Relaxed structures from a DFT study of Si on As's site at the coherent twin boundary on (111) in InAs (F-43m)

They can include metastable forms and reference structures, such as a clean host or a free molecule. Learned potentials proposed many of the starting structures, and made any amorphous part.

A guest at one site (As119In120Si, charge -1), relaxed in r2SCAN:
240
Lattice="12.9594 -7.4821 0 0 14.9643 0 0 0 35.287" pbc="T T T"
In 6.479 -3.74 0.002
In 0.001 0 -0.001
In 4.321 0 0
In 8.639 0.001 0.001
In 2.161 3.742 -0.001
In 10.802 3.742 0.001
In 0.001 7.481 0.001
In 4.321 7.481 0.002
In 8.642 7.483 0.001
As 6.478 -3.739 2.643
As 10.797 -3.738 2.633
As 0.002 0.001 2.638
As 4.319 0.002 2.638
As 8.638 0.001 2.643
As 2.161 3.74 2.637
As 6.484 3.744 2.633
As 10.802 3.744 2.643
As 0.001 7.48 2.643
As 4.32 7.48 2.643
As 8.643 7.484 2.643
As 2.161 11.22 2.633
In 8.64 -4.985 3.528
In 12.956 -4.985 3.525
In 6.476 -1.243 3.533
In 10.798 -1.247 3.527
In 4.326 2.498 3.526
In 8.641 2.497 3.527
In 2.161 6.23 3.533
In 6.483 6.235 3.527
In 10.805 6.239 3.533
In 0.003 9.976 3.527
In 4.319 9.975 3.528
In 2.161 13.712 3.526
As 8.642 -4.987 6.167
As 2.16 -1.231 6.153
As 6.472 -1.242 6.172
As 10.801 -1.248 6.167
As 0.014 2.487 6.152
As 4.307 2.487 6.153
As 8.638 2.495 6.167
As 2.161 6.226 6.172
As 6.48 6.234 6.167
As 10.809 6.241 6.172
As 0.002 9.978 6.166
As 4.319 9.978 6.167
In 10.812 -6.223 7.062
In 8.635 -2.49 7.052
In 12.957 -2.51 7.061
In 2.16 1.248 7.137
In 10.8 1.248 7.051
In 6.468 1.259 7.061
In 4.325 4.973 7.061
In 8.647 4.993 7.052
In 2.161 8.723 7.052
In 6.48 8.73 7.051
In 0.017 12.475 7.061
In 4.305 12.476 7.062
As 10.801 -6.217 9.713
As 8.633 -2.491 9.705
As 12.944 -2.505 9.713
Si 2.159 1.247 9.705
As 10.8 1.247 9.704
As 6.478 1.265 9.713
As 4.334 4.977 9.713
As 8.644 4.991 9.705
As 2.16 8.723 9.705
As 6.479 8.729 9.704
As 0.015 12.463 9.713
As 4.302 12.463 9.713
In 8.638 -4.988 10.574
In 2.158 -1.165 10.555
In 6.465 -1.239 10.56
In 10.798 -1.247 10.574
In 0.07 2.453 10.555
In 4.248 2.452 10.554
In 8.64 2.494 10.574
In 2.159 6.219 10.56
In 6.479 6.235 10.574
In 10.812 6.243 10.56
In 0 9.975 10.574
In 4.319 9.976 10.574
As 8.637 -4.984 13.225
As 12.946 -4.981 13.219
As 6.471 -1.242 13.216
As 10.795 -1.247 13.225
As 4.332 2.501 13.218
As 8.641 2.498 13.224
As 2.16 6.225 13.216
As 6.484 6.235 13.225
As 10.808 6.24 13.216
As 0.002 9.972 13.225
As 4.317 9.972 13.225
As 2.16 13.703 13.219
In 6.475 -3.736 14.094
In 10.8 -3.742 14.105
In 0.013 0.008 14.093
In 4.305 0.008 14.093
In 8.632 0 14.094
In 2.159 3.724 14.093
In 6.477 3.739 14.105
In 10.802 3.746 14.094
In 0.002 7.476 14.093
In 4.317 7.476 14.094
In 8.646 7.482 14.094
In 2.159 11.225 14.105
As 6.477 -3.74 16.747
As 0 -0.001 16.749
As 4.319 -0.001 16.749
As 8.637 0.001 16.747
As 2.16 3.74 16.748
As 10.801 3.742 16.747
As 0 7.479 16.747
As 4.319 7.479 16.747
As 8.641 7.483 16.747
As 10.794 -3.739 16.757
As 6.485 3.743 16.756
As 2.159 11.217 16.757
In 10.801 -6.235 17.627
In 4.317 -2.494 17.627
In 8.634 -2.492 17.63
In 2.159 1.246 17.627
In 6.477 1.247 17.627
In 10.799 1.246 17.622
In 0 4.985 17.627
In 4.319 4.985 17.627
In 8.643 4.99 17.629
In 2.159 8.723 17.629
In 6.479 8.728 17.622
In 0.001 12.471 17.627
As 10.799 -6.236 20.278
As 4.32 -2.495 20.278
As 8.637 -2.493 20.28
As 2.16 1.246 20.278
As 6.48 1.246 20.278
As 10.799 1.246 20.274
As 0 4.987 20.278
As 4.32 4.987 20.278
As 8.642 4.989 20.279
As 2.16 8.725 20.28
As 6.479 8.728 20.274
As 0 12.469 20.278
In 6.477 -1.247 21.159
In 10.798 -1.248 21.155
In -0.001 2.493 21.157
In 4.319 2.493 21.157
In 8.64 2.493 21.155
In 2.159 6.232 21.159
In 6.48 6.235 21.155
In 10.8 6.235 21.159
In -0.001 9.975 21.155
In 4.319 9.974 21.156
In 8.638 9.975 21.156
In 2.159 13.716 21.157
As 8.639 -4.989 23.803
As 2.16 -1.248 23.805
As 6.479 -1.248 23.806
As 10.799 -1.247 23.803
As -0.001 2.493 23.805
As 4.32 2.493 23.805
As 8.64 2.493 23.803
As 2.16 6.234 23.806
As 6.48 6.235 23.803
As 10.8 6.235 23.806
As 0 9.975 23.803
As 4.32 9.975 23.803
In 10.798 -3.742 24.691
In 0 -0.001 24.692
In 4.319 -0.001 24.692
In 8.639 0 24.691
In 2.159 3.739 24.692
In 6.48 3.74 24.691
In 10.799 3.74 24.691
In -0.001 7.481 24.691
In 4.32 7.481 24.691
In 8.639 7.482 24.691
In 2.159 11.221 24.691
In 6.479 11.222 24.691
As 6.48 -3.742 27.346
As 10.8 -3.741 27.346
As 0.001 0 27.346
As 4.32 0 27.346
As 8.64 0 27.346
As 2.16 3.74 27.346
As 6.481 3.741 27.346
As 10.8 3.74 27.346
As 0 7.482 27.346
As 4.321 7.482 27.346
As 8.64 7.482 27.346
As 2.16 11.222 27.346
In 8.64 -4.988 28.229
In 2.161 -1.248 28.229
In 6.48 -1.247 28.228
In 10.8 -1.247 28.229
In 0.001 2.494 28.229
In 4.321 2.494 28.229
In 8.641 2.494 28.229
In 2.161 6.235 28.227
In 6.481 6.235 28.229
In 10.801 6.235 28.227
In 0.001 9.976 28.229
In 4.321 9.976 28.229
As 8.639 -4.988 30.873
As 2.16 -1.247 30.872
As 6.479 -1.247 30.87
As 10.799 -1.247 30.872
As 0 2.494 30.872
As 4.321 2.494 30.872
As 8.641 2.494 30.872
As 2.16 6.234 30.87
As 6.481 6.235 30.873
As 10.801 6.236 30.87
As 0.001 9.975 30.873
As 4.32 9.975 30.873
In 10.8 -6.235 31.757
In 4.321 -2.494 31.757
In 8.639 -2.493 31.756
In 2.161 1.247 31.758
In 6.481 1.247 31.757
In 10.8 1.247 31.759
In 0.001 4.988 31.757
In 4.321 4.989 31.757
In 8.642 4.989 31.756
In 2.161 8.727 31.756
In 6.481 8.729 31.759
In 0.001 12.47 31.757
As 10.8 -6.234 34.398
As 4.32 -2.494 34.398
As 8.637 -2.492 34.398
As 2.161 1.247 34.399
As 6.48 1.248 34.398
As 10.8 1.247 34.402
As 0 4.988 34.398
As 4.321 4.988 34.398
As 8.644 4.99 34.398
As 2.161 8.725 34.398
As 6.48 8.729 34.402
As 0.001 12.47 34.398
In 10.797 -3.739 35.282
In 6.484 3.743 35.282
In 2.161 11.22 35.282

A guest at one site (As119In120Si, charge -1), relaxed in r2SCAN:
240
Lattice="12.9594 -7.4821 0 0 14.9643 0 0 0 35.287" pbc="T T T"
In 10.8 -3.738 0.001
In 0.005 0.003 0.006
In 4.321 -0.006 0
In 8.636 0.003 0.006
In 12.958 -0.001 0.001
In 2.156 3.744 0
In 6.486 3.744 0
In 10.801 3.744 0.001
In 4.321 7.478 0.006
In 8.643 7.481 0.002
In 2.163 11.222 0.001
In 6.479 11.222 0.001
As 6.478 -3.74 2.642
As 10.802 -3.74 2.642
As 0.009 0.005 2.646
As 4.32 0.015 2.63
As 8.632 0.005 2.646
As 2.173 3.734 2.629
As 6.467 3.734 2.629
As 10.798 3.742 2.642
As 0.001 7.48 2.642
As 4.32 7.473 2.646
As 8.64 7.48 2.642
As 2.162 11.224 2.642
In 8.64 -4.988 3.519
In 2.176 -1.243 3.531
In 6.465 -1.242 3.53
In 10.793 -1.243 3.522
In 0.012 2.506 3.531
In 8.629 2.506 3.53
In 2.157 6.22 3.531
In 6.484 6.22 3.531
In 10.807 6.24 3.522
In 0.001 9.976 3.519
In 4.321 9.969 3.522
In 4.32 2.495 3.607
As 8.64 -4.987 6.162
As 2.147 -1.238 6.172
As 6.492 -1.237 6.172
As 10.804 -1.249 6.165
As 0.001 2.48 6.173
Si 4.32 2.495 6.163
As 8.639 2.479 6.172
As 2.174 6.242 6.172
As 6.466 6.243 6.172
As 10.796 6.233 6.166
As 0.001 9.976 6.162
As 4.32 9.982 6.166
In 10.799 -6.233 7.039
In 4.32 -2.478 7.029
In 8.639 -2.494 7.039
In 10.801 1.249 7.039
In 2.231 1.288 7.014
In 6.41 1.289 7.015
In 4.321 4.908 7.014
In 0.013 4.982 7.029
In 8.628 4.982 7.028
In 2.16 8.729 7.039
In 6.482 8.73 7.039
In 0.002 12.469 7.039
As 10.799 -6.235 9.7
As 4.319 -2.488 9.694
As 8.639 -2.494 9.7
As 2.153 1.244 9.691
As 6.486 1.244 9.691
As 10.799 1.247 9.7
As 0.004 4.986 9.694
As 4.32 4.996 9.691
As 8.635 4.987 9.694
As 2.16 8.73 9.7
As 6.479 8.73 9.7
As -0.001 12.47 9.7
In 8.639 -4.988 10.574
In 2.159 -1.238 10.573
In 6.479 -1.238 10.573
In 10.804 -1.25 10.569
In 0.006 2.49 10.573
In 4.319 2.494 10.559
In 8.632 2.491 10.573
In 2.167 6.231 10.573
In 6.472 6.231 10.573
In 10.794 6.232 10.569
In -0.001 9.976 10.573
In 4.319 9.983 10.569
As 8.639 -4.987 13.225
As 12.958 -4.986 13.225
As 2.161 -1.249 13.225
As 6.478 -1.249 13.224
As 10.799 -1.246 13.221
As 4.32 2.495 13.217
As 8.641 2.497 13.224
As 2.157 6.236 13.225
As 6.482 6.236 13.225
As 10.8 6.236 13.221
As 0 9.977 13.224
As 4.319 9.976 13.221
In 6.478 -3.741 14.101
In 10.799 -3.74 14.102
In 0.001 0.001 14.098
In 4.319 0.004 14.099
In 8.638 0.001 14.098
In 12.958 0 14.102
In 2.162 3.74 14.099
In 6.476 3.74 14.099
In 10.799 3.742 14.102
In 4.319 7.481 14.098
In 8.64 7.482 14.102
In 2.16 11.223 14.102
As 0 0 16.75
As 8.639 0 16.749
As 4.319 7.482 16.749
As 6.479 -3.742 16.752
As 10.798 -3.74 16.752
As 4.319 0 16.75
As 2.16 3.741 16.75
As 6.48 3.741 16.75
As 10.8 3.742 16.752
As -0.001 7.483 16.752
As 8.64 7.483 16.752
As 2.16 11.223 16.752
In 10.8 -6.235 17.631
In 4.319 -2.494 17.63
In 8.638 -2.493 17.631
In 2.159 1.247 17.63
In 6.479 1.247 17.63
In 10.798 1.247 17.631
In 0 4.988 17.63
In 4.319 4.988 17.63
In 8.639 4.988 17.63
In 2.16 8.728 17.631
In 6.479 8.728 17.631
In 0 12.471 17.631
As 10.8 -6.235 20.28
As 4.32 -2.494 20.279
As 8.639 -2.494 20.279
As 2.159 1.247 20.279
As 6.48 1.247 20.278
As 10.799 1.247 20.279
As 0 4.988 20.279
As 4.32 4.988 20.278
As 8.639 4.988 20.279
As 2.16 8.729 20.279
As 6.479 8.729 20.279
As 0 12.471 20.279
In 8.639 -4.988 21.16
In 2.16 -1.247 21.16
In 6.479 -1.247 21.16
In 10.799 -1.247 21.16
In 0 2.494 21.16
In 4.319 2.494 21.159
In 8.639 2.494 21.16
In 2.159 6.235 21.16
In 6.479 6.235 21.16
In 10.799 6.235 21.161
In -0.001 9.976 21.16
In 4.319 9.976 21.16
As 8.64 -4.988 23.805
As 2.16 -1.248 23.805
As 6.479 -1.248 23.805
As 10.799 -1.247 23.806
As 0 2.494 23.805
As 4.32 2.494 23.804
As 8.64 2.494 23.805
As 2.159 6.235 23.805
As 6.48 6.235 23.805
As 10.799 6.235 23.806
As 0 9.976 23.805
As 4.32 9.976 23.806
In 6.479 -3.742 24.695
In 10.799 -3.741 24.695
In 0 0 24.693
In 4.319 0 24.694
In 8.639 0 24.693
In 2.16 3.74 24.694
In 6.479 3.74 24.694
In 10.799 3.741 24.695
In -0.001 7.482 24.695
In 4.319 7.481 24.693
In 8.639 7.482 24.695
In 2.159 11.222 24.695
As 6.48 -3.742 27.348
As 10.8 -3.741 27.348
As 0.002 0 27.345
As 4.321 0 27.347
As 8.639 0 27.345
As 2.161 3.741 27.347
As 6.48 3.741 27.347
As 10.801 3.741 27.348
As 0 7.482 27.348
As 4.321 7.48 27.345
As 8.641 7.482 27.348
As 2.161 11.222 27.348
In 8.641 -4.988 28.234
In 2.161 -1.247 28.231
In 6.481 -1.247 28.231
In 10.799 -1.246 28.231
In 0.001 2.494 28.232
In 4.321 2.494 28.232
In 8.641 2.494 28.231
In 2.161 6.235 28.231
In 6.481 6.235 28.232
In 10.803 6.236 28.231
In 0.001 9.976 28.234
In 4.321 9.974 28.231
As 8.64 -4.988 30.876
As 2.161 -1.248 30.872
As 6.48 -1.248 30.872
As 10.797 -1.245 30.872
As 0.001 2.494 30.872
As 4.32 2.494 30.873
As 8.64 2.494 30.872
As 2.16 6.234 30.872
As 6.481 6.234 30.872
As 10.804 6.237 30.872
As 0.001 9.976 30.876
As 4.32 9.972 30.872
In 10.802 -6.234 31.762
In 8.639 -2.494 31.762
In 12.957 -2.492 31.756
In 2.16 1.247 31.76
In 6.481 1.247 31.76
In 10.799 1.248 31.762
In 4.321 4.988 31.76
In 8.644 4.99 31.756
In 2.161 8.727 31.762
In 6.481 8.727 31.762
In 0.002 12.471 31.762
In 4.321 12.466 31.755
As 10.803 -6.234 34.403
As 8.638 -2.493 34.403
As 12.956 -2.492 34.394
As 2.162 1.248 34.399
As 6.479 1.248 34.399
As 10.798 1.248 34.403
As 4.32 4.986 34.399
As 8.644 4.99 34.394
As 2.161 8.726 34.403
As 6.48 8.726 34.403
As 0.003 12.472 34.403
As 4.32 12.466 34.394

A guest at one site (As119In120Si, charge -1), relaxed in r2SCAN:
240
Lattice="12.9594 -7.4821 0 0 14.9643 0 0 0 35.287" pbc="T T T"
In 0.001 0.001 -0.003
In 4.32 0.001 -0.003
In 8.64 0.001 -0.002
In 6.48 3.742 -0.004
In 4.32 7.483 -0.002
As 6.479 -3.742 2.638
As 10.798 -3.739 2.638
As 0.001 0.001 2.64
As 4.32 0.002 2.638
As 8.639 0.001 2.64
As 12.958 0.002 2.638
As 2.161 3.742 2.638
As 6.479 3.742 2.638
As 10.801 3.743 2.638
As 4.32 7.483 2.64
As 8.641 7.484 2.637
As 2.16 11.223 2.638
In 8.64 -4.987 3.527
In 2.161 -1.247 3.524
In 6.479 -1.247 3.524
In 10.799 -1.246 3.527
In -0.001 2.497 3.523
In 4.32 2.495 3.531
In 8.641 2.497 3.524
In 2.158 6.236 3.524
In 6.482 6.236 3.523
In 10.8 6.237 3.526
In 0 9.977 3.527
In 4.32 9.977 3.527
As 8.64 -4.987 6.166
As 12.958 -4.985 6.161
As 2.161 -1.248 6.162
As 6.479 -1.248 6.161
As 10.8 -1.246 6.167
As 4.32 2.495 6.166
As 8.641 2.497 6.162
As 2.157 6.237 6.161
As 6.482 6.237 6.161
As 10.799 6.236 6.166
As 0 9.978 6.167
As 4.32 9.978 6.167
In 10.801 -6.233 7.058
In 4.32 -2.491 7.063
In 8.639 -2.491 7.058
In 2.156 1.247 7.057
In 6.484 1.246 7.057
In 10.798 1.249 7.059
In 0.001 4.989 7.063
In 4.32 4.994 7.056
In 8.639 4.989 7.063
In 2.161 8.729 7.058
In 6.48 8.729 7.058
In 0.001 12.473 7.058
As 10.801 -6.235 9.707
As 4.32 -2.484 9.712
As 8.638 -2.492 9.707
As 10.798 1.248 9.708
As 2.172 1.255 9.695
As 6.467 1.255 9.695
As 0.008 4.984 9.711
As 4.319 4.974 9.694
As 8.631 4.984 9.711
As 2.161 8.728 9.707
As 6.478 8.728 9.707
As 0.001 12.472 9.707
In 8.639 -4.988 10.586
In 10.805 -1.25 10.585
In 2.155 -1.231 10.596
In 6.483 -1.23 10.597
In 0.011 2.483 10.596
In 8.627 2.483 10.596
In 2.175 6.231 10.597
In 6.463 6.231 10.596
In 10.793 6.232 10.585
In 0 9.977 10.586
In 4.319 9.984 10.586
In 4.319 2.494 10.672
As 8.64 -4.988 13.228
As 2.174 -1.253 13.238
As 6.466 -1.253 13.239
As 10.795 -1.244 13.229
As 0.001 2.509 13.238
Si 4.32 2.493 13.23
As 8.638 2.509 13.238
As 2.149 6.225 13.239
As 6.492 6.226 13.238
As 10.804 6.237 13.229
As 0 9.976 13.229
As 4.32 9.971 13.229
In 6.48 -3.741 14.098
In 10.799 -3.742 14.099
In 0.012 0.006 14.089
In 8.628 0.006 14.089
In 4.32 0.081 14.076
In 2.229 3.698 14.075
In 6.409 3.7 14.076
In 10.799 3.74 14.098
In 0.001 7.481 14.098
In 4.32 7.468 14.089
In 8.639 7.482 14.098
In 2.159 11.223 14.099
As 0.008 0.003 16.744
As 4.32 -0.016 16.742
As 8.633 0.004 16.745
As 2.148 3.747 16.742
As 6.493 3.747 16.742
As 4.32 7.472 16.745
As 8.644 7.481 16.75
As 10.798 -3.739 16.75
As 12.956 -0.002 16.75
As 10.802 3.744 16.75
As 2.163 11.219 16.751
As 6.478 11.219 16.75
In 10.805 -6.236 17.62
In 4.32 -2.493 17.631
In 8.637 -2.491 17.621
In 10.794 1.247 17.621
In 2.174 1.254 17.618
In 6.465 1.254 17.618
In 0.002 4.985 17.631
In 4.32 4.97 17.618
In 8.638 4.986 17.63
In 2.162 8.722 17.621
In 6.478 8.723 17.621
In 0.004 12.473 17.62
As 10.802 -6.236 20.274
As 8.638 -2.495 20.274
As 12.955 -2.493 20.282
As 2.161 1.245 20.274
As 6.48 1.246 20.273
As 10.798 1.247 20.274
As 4.32 4.986 20.273
As 8.645 4.989 20.282
As 2.16 8.725 20.274
As 6.481 8.725 20.274
As 0.003 12.47 20.274
As 4.321 12.463 20.283
In 0.001 9.974 21.15
In 8.64 9.974 21.149
In 2.162 -1.248 21.153
In 6.479 -1.247 21.153
In 10.796 -1.247 21.155
In 0.003 2.493 21.153
In 4.32 2.492 21.153
In 8.638 2.493 21.153
In 2.161 6.231 21.153
In 6.479 6.231 21.153
In 10.804 6.235 21.155
In 4.32 9.969 21.155
As 8.64 -4.99 23.8
As 6.481 -1.249 23.803
As 10.798 -1.247 23.804
As 0 2.492 23.803
As 4.321 2.492 23.803
As 8.641 2.492 23.803
As 2.161 6.233 23.803
As 6.481 6.233 23.803
As 10.803 6.235 23.804
As 0.001 9.974 23.8
As 4.321 9.971 23.805
As 2.161 13.715 23.803
In 10.799 -3.743 24.686
In 0.002 -0.001 24.69
In 4.32 -0.002 24.687
In 8.638 -0.001 24.69
In 2.16 3.739 24.687
In 6.48 3.739 24.687
In 10.8 3.739 24.686
In 0 7.48 24.686
In 4.32 7.478 24.69
In 8.64 7.48 24.686
In 2.16 11.22 24.686
In 6.48 11.22 24.686
As 6.481 -3.742 27.344
As 10.8 -3.742 27.344
As 0.001 -0.001 27.347
As 4.321 -0.001 27.345
As 8.64 -0.001 27.347
As 2.161 3.74 27.345
As 6.481 3.74 27.345
As 10.801 3.74 27.344
As 0.001 7.481 27.344
As 4.321 7.481 27.347
As 8.641 7.481 27.344
As 2.16 11.222 27.344
In 8.641 -4.989 28.226
In 2.161 -1.248 28.226
In 6.481 -1.248 28.226
In 10.801 -1.248 28.225
In 0.001 2.494 28.226
In 4.321 2.493 28.226
In 8.641 2.494 28.226
In 2.161 6.234 28.226
In 6.482 6.234 28.226
In 10.801 6.234 28.225
In 0.001 9.975 28.226
In 4.321 9.975 28.225
As 8.64 -4.989 30.871
As 2.161 -1.248 30.871
As 6.48 -1.248 30.871
As 10.8 -1.248 30.871
As 0.001 2.494 30.871
As 4.32 2.494 30.871
As 8.64 2.494 30.871
As 2.16 6.234 30.871
As 6.481 6.234 30.871
As 10.8 6.235 30.87
As 0 9.976 30.871
As 4.32 9.976 30.871
In 10.801 -6.235 31.753
In 4.32 -2.495 31.755
In 8.64 -2.494 31.754
In 2.161 1.247 31.754
In 6.481 1.247 31.754
In 10.8 1.247 31.754
In 0 4.988 31.755
In 4.32 4.988 31.754
In 8.641 4.988 31.755
In 2.161 8.729 31.754
In 6.48 8.728 31.754
In 0.001 12.47 31.754
As 10.801 -6.234 34.398
As 4.32 -2.494 34.399
As 8.639 -2.493 34.398
As 2.16 1.247 34.398
As 6.48 1.247 34.398
As 10.799 1.248 34.398
As 0 4.989 34.399
As 4.32 4.989 34.398
As 8.64 4.989 34.399
As 2.16 8.729 34.398
As 6.48 8.729 34.398
As 0.001 12.471 34.398
In 6.48 -3.742 35.283
In 10.799 -3.74 35.283
In 2.161 3.742 35.283
In 10.801 3.742 35.283
In -0.001 7.483 35.283
In 8.641 7.483 35.282
In 2.16 11.223 35.283

A guest at one site (As119In120Si, charge -1), relaxed in r2SCAN:
240
Lattice="12.9594 -7.4821 0 0 14.9643 0 0 0 35.287" pbc="T T T"
In 10.796 -3.756 0.004
In 4.309 0.011 0.005
In 2.165 3.726 0.005
In 10.815 3.745 0.004
In 8.651 7.494 0.005
In 2.145 11.228 0.005
In 0.001 0 0.079
As 6.484 -3.743 2.639
As 10.814 -3.735 2.647
Si 0 0.001 2.637
As 4.319 -0.014 2.648
As 8.641 0 2.638
As 2.147 3.747 2.647
As 6.477 3.739 2.639
As 10.788 3.75 2.647
As 0.001 7.488 2.64
As 4.32 7.483 2.638
As 8.642 7.468 2.647
As 2.172 11.233 2.647
In 8.652 -4.994 3.499
In 2.09 -1.205 3.484
In 6.481 -1.245 3.508
In 10.8 -1.248 3.508
In 0.002 2.413 3.485
In 4.309 2.489 3.499
In 8.641 2.494 3.508
In 2.162 6.235 3.508
In 6.48 6.237 3.508
In 10.871 6.276 3.483
In 0.001 9.991 3.499
In 4.32 9.977 3.508
As 2.173 -1.253 6.149
As 0.001 2.51 6.15
As 10.788 6.229 6.148
As 8.648 -4.991 6.153
As 6.483 -1.25 6.159
As 10.803 -1.243 6.159
As 4.313 2.491 6.154
As 8.636 2.495 6.159
As 2.159 6.24 6.159
As 6.479 6.232 6.159
As 0.001 9.986 6.153
As 4.325 9.978 6.159
In 10.815 -6.242 7.03
In 4.319 -2.491 7.044
In 8.644 -2.496 7.035
In 2.147 1.24 7.03
In 6.476 1.247 7.035
In 10.803 1.253 7.035
In 0.001 4.987 7.044
In 4.318 4.986 7.035
In 8.643 4.991 7.044
In 2.16 8.736 7.035
In 6.486 8.729 7.034
In 0.001 12.488 7.03
As 10.801 -6.235 9.694
As 4.324 -2.495 9.705
As 8.642 -2.494 9.697
As 2.16 1.248 9.695
As 6.479 1.247 9.697
As 10.8 1.25 9.697
As 0.001 4.993 9.705
As 4.319 4.988 9.697
As 8.637 4.987 9.705
As 2.161 8.732 9.697
As 6.482 8.729 9.697
As 0.001 12.472 9.695
In 8.643 -4.989 10.574
In 2.16 -1.246 10.573
In 6.482 -1.247 10.576
In 10.799 -1.244 10.576
In 0 2.494 10.573
In 4.317 2.493 10.574
In 8.638 2.493 10.576
In 2.161 6.238 10.576
In 6.478 6.235 10.576
In 10.8 6.236 10.573
In 0 9.98 10.574
In 4.322 9.975 10.576
As 8.641 -4.987 13.224
As 2.161 -1.246 13.223
As 6.482 -1.246 13.226
As 10.799 -1.245 13.226
As 0.001 2.495 13.223
As 4.32 2.495 13.224
As 8.64 2.494 13.226
As 2.162 6.237 13.226
As 6.479 6.236 13.226
As 10.801 6.236 13.223
As 0.001 9.977 13.224
As 4.321 9.976 13.226
In 6.481 -3.741 14.103
In 10.8 -3.741 14.103
In 0.001 0.001 14.103
In 4.32 0 14.103
In 8.64 0.001 14.107
In 2.16 3.742 14.103
In 6.48 3.742 14.103
In 10.8 3.742 14.103
In 0 7.483 14.103
In 4.32 7.483 14.107
In 8.641 7.482 14.103
In 2.16 11.224 14.103
As 6.48 -3.741 16.752
As 10.8 -3.741 16.752
As 0.001 0 16.752
As 4.32 0 16.752
As 8.64 0 16.755
As 2.16 3.741 16.752
As 6.48 3.741 16.752
As 10.8 3.742 16.752
As 0 7.483 16.752
As 4.32 7.482 16.755
As 8.64 7.482 16.752
As 2.16 11.224 16.752
In 10.8 -6.235 17.633
In 4.32 -2.494 17.634
In 8.64 -2.494 17.634
In 2.16 1.247 17.633
In 6.479 1.247 17.634
In 10.8 1.248 17.634
In 0 4.988 17.634
In 4.32 4.988 17.634
In 8.64 4.988 17.634
In 2.16 8.73 17.634
In 6.48 8.73 17.634
In 0 12.47 17.633
As 10.8 -6.235 20.28
As 4.32 -2.494 20.28
As 8.64 -2.495 20.28
As 2.16 1.247 20.28
As 6.479 1.247 20.28
As 10.8 1.247 20.28
As 0 4.988 20.28
As 4.32 4.987 20.28
As 8.64 4.988 20.28
As 2.16 8.729 20.28
As 6.48 8.729 20.28
As 0 12.47 20.28
In 8.64 -4.989 21.164
In 2.16 -1.247 21.163
In 6.48 -1.247 21.163
In 10.799 -1.247 21.163
In 0 2.494 21.163
In 4.319 2.494 21.164
In 8.639 2.493 21.163
In 2.16 6.235 21.163
In 6.479 6.235 21.163
In 10.799 6.235 21.163
In 0 9.976 21.164
In 4.32 9.976 21.163
As 8.639 -4.988 23.807
As 2.16 -1.248 23.806
As 6.48 -1.247 23.806
As 10.799 -1.248 23.806
As 0 2.493 23.806
As 4.32 2.494 23.807
As 8.64 2.493 23.806
As 2.161 6.234 23.806
As 6.479 6.235 23.806
As 10.799 6.235 23.806
As 0 9.975 23.807
As 4.319 9.975 23.806
In 6.478 -3.741 24.696
In 10.799 -3.742 24.697
In 0 -0.001 24.698
In 4.319 -0.001 24.697
In 8.639 -0.001 24.699
In 2.159 3.74 24.697
In 6.481 3.741 24.696
In 10.799 3.74 24.697
In -0.001 7.48 24.696
In 4.319 7.481 24.699
In 8.639 7.481 24.697
In 2.16 11.222 24.697
As 6.476 -3.74 27.346
As 10.799 -3.742 27.347
As 0 -0.001 27.348
As 4.32 0 27.347
As 2.161 3.74 27.347
As 6.483 3.742 27.347
As 10.8 3.74 27.347
As 0 7.477 27.347
As 8.64 7.482 27.347
As 2.159 11.222 27.347
As 8.64 -0.001 27.35
As 4.32 7.481 27.35
In 8.637 -4.987 28.231
In 2.161 -1.248 28.235
In 6.479 -1.247 28.236
In 10.8 -1.249 28.236
In 0 2.494 28.236
In 4.323 2.495 28.231
In 8.641 2.494 28.236
In 2.16 6.233 28.237
In 6.481 6.235 28.236
In 10.8 6.234 28.235
In 0 9.972 28.231
In 4.319 9.976 28.236
As 8.636 -4.986 30.868
As 10.8 -1.25 30.877
As 2.158 -1.247 30.873
As 6.477 -1.247 30.877
As 0 2.491 30.873
As 4.324 2.496 30.868
As 8.642 2.495 30.877
As 2.159 6.232 30.877
As 6.482 6.235 30.877
As 10.801 6.235 30.873
As 0 9.971 30.868
As 4.317 9.977 30.876
In 10.794 -6.233 31.761
In 4.316 -2.492 31.766
In 8.638 -2.495 31.762
In 2.165 1.25 31.761
In 6.481 1.249 31.762
In 10.801 1.245 31.762
In 0 4.983 31.767
In 4.322 4.987 31.762
In 8.644 4.99 31.767
In 2.158 8.727 31.762
In 6.479 8.731 31.762
In 0 12.464 31.761
As 10.812 -6.242 34.39
As 4.312 -2.489 34.406
As 8.64 -2.496 34.402
As 2.148 1.24 34.39
As 6.478 1.248 34.402
As 10.801 1.248 34.402
As 0 4.979 34.406
As 4.32 4.986 34.402
As 8.648 4.993 34.406
As 2.158 8.731 34.402
As 6.482 8.73 34.402
As 0 12.485 34.39
In 6.473 -3.737 35.282
In 8.64 0 35.281
In 6.487 3.745 35.282
In 0.001 7.474 35.282
In 4.32 7.483 35.281
